Relaxed structures: P-43m Cu3VS4(110) on Fm-3m Mg2Ge(110)

2 cells of Cu3VS4(110) on 3 of Mg2Ge(110), with [1-10] along [1-1-2]; the film is strained by +2.8% and +2.8% in the plane and −1.8% along its normal. The learned potential PET-MAD placed the film on the substrate, for up to three pairs of terminations. DFT then relaxed up to 6 Å on each side of the interface, with the rest of the substrate held and the rest of the film rigid, and the same atoms of each slab alone.

The interface (36 Cu, 30 Ge, 60 Mg, 48 S and 12 V atoms), relaxed in r2SCAN+rVV10:
186
Lattice="4.4848 6.3425 0 -8.9696 6.3425 0 0 0 57.6" pbc="T T F"
Ge -2.241 3.172 6.64
Ge 2.244 3.172 6.64
Ge -2.241 9.514 6.64
Mg 0.001 1.714 6.732
Mg -4.484 4.628 6.735
Mg 0.001 4.628 6.735
Mg -4.484 8.056 6.732
Mg 0.001 8.056 6.732
Mg -4.484 10.97 6.735
Ge 0 0 8.855
Mg -2.242 1.612 8.886
Mg -2.241 4.732 8.885
Mg 2.244 4.732 8.885
Ge -4.485 6.343 8.855
Ge 0 6.343 8.855
Mg -6.727 7.954 8.886
Mg -2.242 7.954 8.886
Mg -2.241 11.074 8.885
Mg 0 1.586 11.153
Ge -2.242 3.171 11.153
Ge 2.242 3.171 11.153
Mg -4.485 4.757 11.153
Mg 0 4.757 11.153
Mg -4.485 7.928 11.153
Mg 0 7.928 11.153
Ge -2.242 9.514 11.153
Mg -4.485 11.099 11.153
Ge 0 0 13.395
Mg -2.242 1.586 13.395
Mg -6.727 4.757 13.395
Mg -2.242 4.757 13.395
Mg 2.242 4.757 13.395
Ge -4.485 6.343 13.395
Ge 0 6.343 13.395
Mg -6.727 7.928 13.395
Mg -2.242 7.928 13.395
Mg 0 1.586 15.638
Ge -2.242 3.171 15.638
Ge 2.242 3.171 15.638
Mg -4.485 4.757 15.638
Mg 0 4.757 15.638
Mg -4.485 7.928 15.638
Mg 0 7.928 15.638
Ge -2.242 9.514 15.638
Mg -4.485 11.099 15.638
Ge 0 0 17.88
Mg -2.242 1.586 17.88
Mg -6.727 4.757 17.88
Mg -2.242 4.757 17.88
Mg 2.242 4.757 17.88
Ge -4.485 6.343 17.88
Ge 0 6.343 17.88
Mg -6.727 7.928 17.88
Mg -2.242 7.928 17.88
Mg 0 1.586 20.123
Ge -2.242 3.171 20.123
Ge 2.242 3.171 20.123
Mg -4.485 4.757 20.123
Mg 0 4.757 20.123
Mg -4.485 7.928 20.123
Mg 0 7.928 20.123
Ge -2.242 9.514 20.123
Mg -4.485 11.099 20.123
Ge -4.493 6.349 22.329
Ge 0.003 0.005 22.385
Mg -2.238 1.601 22.375
Mg -2.244 4.77 22.382
Mg 2.271 4.781 22.376
Ge 0.016 6.348 22.363
Mg -6.753 7.93 22.376
Mg -2.212 7.923 22.364
Mg -2.261 11.095 22.371
Mg -4.444 7.996 24.503
Ge 2.248 3.25 24.629
Mg -4.548 4.757 24.555
Mg 0.012 4.784 24.605
Mg 0.018 7.932 24.637
Ge -2.206 9.518 24.639
Mg -0.085 1.582 24.651
Ge -2.257 3.182 24.667
Mg -4.349 11.148 24.77
Mg -6.757 7.808 26.535
Mg -2.252 5.024 26.613
Ge -4.502 6.386 26.655
Mg 2.233 4.961 26.802
Ge 0.021 6.474 26.924
Mg -2.264 8.017 26.857
Ge -0.035 0.045 26.958
Mg -2.202 1.705 27.169
Mg -6.692 5.275 27.966
Cu -4.369 7.618 28.626
Cu -0.355 4.92 28.666
S -2.431 3.853 28.823
S -6.673 7.83 29.089
S -5.914 4.581 30.379
S 0.722 4.321 30.539
Cu -3.628 4.929 30.58
S -1.103 1.244 30.721
V -1.279 3.386 30.653
V -5.697 6.78 30.711
S -3.535 7.267 30.671
Cu 1.033 2.036 30.893
S -2.376 4.187 32.393
Cu -6.917 5.097 32.404
Cu -2.369 1.877 32.502
Cu -0.257 5.141 32.453
S -0.053 7.423 32.534
Cu -4.527 8.248 32.512
S -4.541 10.553 32.533
S -6.69 7.415 32.565
S -1.397 0.996 34.347
S -5.874 4.245 34.287
S 0.977 4.448 34.287
Cu 3.218 5.034 34.319
V 0.994 6.65 34.319
Cu -1.199 8.294 34.329
V -3.461 9.844 34.327
S -3.402 7.638 34.364
S -0.043 7.409 36.109
S -4.528 10.58 36.109
Cu -2.384 1.925 36.176
S -2.288 4.236 36.244
Cu -6.869 5.096 36.176
Cu -0.145 5.1 36.175
S -6.773 7.407 36.244
Cu -4.63 8.271 36.175
S -1.219 1.283 38.032
Cu 1.001 1.903 38.033
V -1.23 3.491 38.03
S 0.858 4.211 38.029
S -5.704 4.455 38.032
Cu -3.484 5.074 38.033
V -5.715 6.662 38.03
S -3.627 7.382 38.029
S -2.285 4.238 39.818
S -6.77 7.409 39.818
Cu -2.387 1.929 39.885
Cu -6.872 5.1 39.885
Cu -0.141 5.096 39.885
Cu -4.626 8.267 39.885
S -0.046 7.407 39.953
S -4.531 10.578 39.953
S -1.385 1.039 41.738
S -5.87 4.211 41.738
S 1.023 4.455 41.741
Cu 3.243 5.074 41.742
V 1.012 6.662 41.739
S -3.462 7.626 41.741
Cu -1.241 8.246 41.742
V -3.472 9.834 41.739
S -0.043 7.409 43.527
S -4.528 10.58 43.527
Cu -2.384 1.925 43.594
Cu -6.869 5.096 43.594
Cu -0.145 5.1 43.594
Cu -4.63 8.271 43.594
S -2.288 4.236 43.662
S -6.773 7.407 43.662
V -1.23 3.491 45.448
S 0.858 4.211 45.447
V -5.715 6.662 45.448
S -3.627 7.382 45.447
S -1.219 1.283 45.45
Cu 1.001 1.903 45.451
S -5.704 4.455 45.45
Cu -3.484 5.074 45.451
S -2.284 4.239 47.236
S -6.768 7.41 47.236
Cu -2.419 1.934 47.293
Cu -6.903 5.106 47.293
Cu -0.116 5.059 47.331
Cu -4.6 8.231 47.331
S -0.054 7.371 47.376
S -4.539 10.543 47.376
S -1.323 1.065 49.101
S -5.807 4.236 49.101
S 1.032 4.505 49.222
Cu 3.266 5.094 49.154
V 1.006 6.647 49.175
S -3.453 7.676 49.222
Cu -1.219 8.265 49.154
V -3.479 9.819 49.175
Cu -2.526 2.088 50.6
Cu -7.011 5.26 50.6
S 0.007 7.538 50.951
S -4.477 10.709 50.951

The strained slab of P-43m Cu3VS4(110) alone (36 Cu, 48 S and 12 V atoms), relaxed in r2SCAN+rVV10:
96
Lattice="4.4848 6.3425 0 -8.9696 6.3425 0 0 0 35.84" pbc="T T F"
S -2.252 4.383 6.87
S -6.737 7.554 6.87
Cu -0.252 5.177 7.109
Cu -4.736 8.348 7.109
S -1.197 1.359 8.59
V -1.239 3.515 8.647
S -5.682 4.531 8.59
V -5.724 6.686 8.647
Cu 1.021 1.951 8.673
S 0.903 4.271 8.715
Cu -3.464 5.122 8.673
S -3.582 7.443 8.715
Cu -2.353 1.911 10.47
S -2.295 4.227 10.454
Cu -6.838 5.082 10.47
Cu -0.176 5.113 10.54
S -6.78 7.399 10.454
Cu -4.66 8.284 10.54
S -0.036 7.422 10.567
S -4.521 10.593 10.567
S -1.385 1.052 12.355
S -5.87 4.223 12.355
S 1.03 4.476 12.367
Cu 3.257 5.095 12.354
V 1.016 6.682 12.357
S -3.455 7.647 12.367
Cu -1.227 8.266 12.354
V -3.468 9.853 12.357
S -0.041 7.427 14.144
S -4.526 10.598 14.144
Cu -2.382 1.943 14.211
Cu -6.867 5.114 14.211
Cu -0.143 5.118 14.211
Cu -4.627 8.289 14.211
S -2.286 4.254 14.279
S -6.771 7.425 14.279
S -1.217 1.301 16.067
Cu 1.003 1.921 16.068
V -1.228 3.509 16.065
S 0.859 4.229 16.064
S -5.702 4.473 16.067
Cu -3.482 5.092 16.068
V -5.713 6.68 16.065
S -3.625 7.4 16.064
Cu -2.385 1.947 17.92
S -2.283 4.256 17.853
Cu -6.87 5.118 17.92
Cu -0.139 5.114 17.92
S -6.768 7.427 17.853
Cu -4.624 8.285 17.92
S -0.044 7.425 17.988
S -4.529 10.596 17.988
S -1.383 1.057 19.773
S -5.868 4.229 19.773
S 1.025 4.473 19.776
Cu 3.245 5.092 19.777
V 1.014 6.68 19.774
S -3.46 7.644 19.776
Cu -1.239 8.264 19.777
V -3.47 9.851 19.774
Cu -2.382 1.943 21.629
Cu -6.867 5.114 21.629
Cu -0.143 5.118 21.629
S -0.041 7.427 21.562
Cu -4.627 8.289 21.629
S -4.526 10.598 21.562
S -2.286 4.254 21.697
S -6.771 7.425 21.697
S -1.217 1.301 23.485
Cu 1.003 1.921 23.486
V -1.228 3.509 23.483
S 0.859 4.229 23.482
S -5.702 4.473 23.485
Cu -3.482 5.092 23.486
V -5.713 6.68 23.483
S -3.625 7.4 23.482
Cu -2.417 1.952 25.328
S -2.282 4.256 25.271
Cu -6.901 5.123 25.328
S -6.766 7.428 25.271
Cu -0.113 5.077 25.366
S -0.052 7.389 25.411
Cu -4.598 8.248 25.366
S -4.537 10.56 25.411
S -1.321 1.083 27.136
S -5.805 4.254 27.136
Cu 3.268 5.112 27.189
V 1.008 6.665 27.211
Cu -1.217 8.283 27.189
V -3.477 9.836 27.211
S 1.034 4.522 27.257
S -3.451 7.694 27.257
Cu -2.524 2.106 28.635
Cu -7.009 5.278 28.635
S 0.009 7.556 28.986
S -4.475 10.727 28.986
